Relaxed surfaces of Hf2Ni2Hg (Cmmm)

Miller indices refer to the conventional cell with roughly a = 4.0 Å, b = 13.5 Å, c = 3.2 Å. A slab's termination, or an adsorbate's site, needn't be the most stable one. Unless it was free, the lattice is the bulk crystal's, which may come from another functional.

A (010) slab (4 Hf, 2 Hg and 4 Ni atoms), relaxed in RPBE with the first 3 atoms held:
10
Lattice="3.2753 0 0 0 4.0289 0 0 0 26.6111" pbc="T T F"
Hg 1.638 0 12.315
Hf 0 2.014 14.296
Ni 1.638 0 14.976
Hf 0 0 7.577
Ni 1.638 2.014 8.089
Ni 1.638 0 9.65
Hf 0 2.014 10.33
Ni 1.638 2.014 16.455
Hf 0 0 17.085
Hg 1.638 2.014 19.164

A (010) slab with F added as an adsorbate (1 F, 8 Hf, 4 Hg and 8 Ni atoms), relaxed in RPBE with the first 12 atoms held:
21
Lattice="3.2753 4.0289 0 -3.2753 4.0289 0 0 0 26.6111" pbc="T T F"
Hg -1.638 2.014 6.197
Hg 1.638 2.014 6.197
Hf 0 0 8.276
Hf 0 4.029 8.276
Ni -1.638 2.014 8.906
Ni 1.638 2.014 8.906
Ni -1.638 4.029 10.385
Ni 1.638 4.029 10.385
Hf 0 2.014 11.065
Hf 0 6.043 11.065
Hg -1.638 4.029 13.046
Hg 1.638 4.029 13.046
Hf 0 2.014 15.065
Hf 0 6.043 15.065
Ni -1.638 4.029 15.671
Ni 1.638 4.029 15.747
Ni -1.638 2.089 17.189
Ni -1.638 5.969 17.189
Hf 0.048 4.029 17.877
Hf 3.227 4.029 17.877
F 1.638 4.029 19.396

A (010) slab with F added as an adsorbate (1 F, 8 Hf, 4 Hg and 8 Ni atoms), relaxed in RPBE with the first 12 atoms held:
21
Lattice="3.2753 4.0289 0 -3.2753 4.0289 0 0 0 26.6111" pbc="T T F"
Hg -1.638 2.014 6.197
Hg 1.638 2.014 6.197
Hf 0 0 8.276
Hf 0 4.029 8.276
Ni -1.638 2.014 8.906
Ni 1.638 2.014 8.906
Ni -1.638 4.029 10.385
Ni 1.638 4.029 10.385
Hf 0 2.014 11.065
Hf 0 6.043 11.065
Hg -1.638 4.029 13.046
Hg 1.638 4.029 13.046
Hf 0 1.847 15.143
Hf 0 6.186 15.106
Ni -1.427 4.014 15.693
Ni 1.427 4.014 15.693
Ni -1.576 6.032 17.251
Ni 1.576 6.032 17.251
Hf 0 3.966 17.832
Hf 0 0.03 18.053
F 0 0.041 19.982
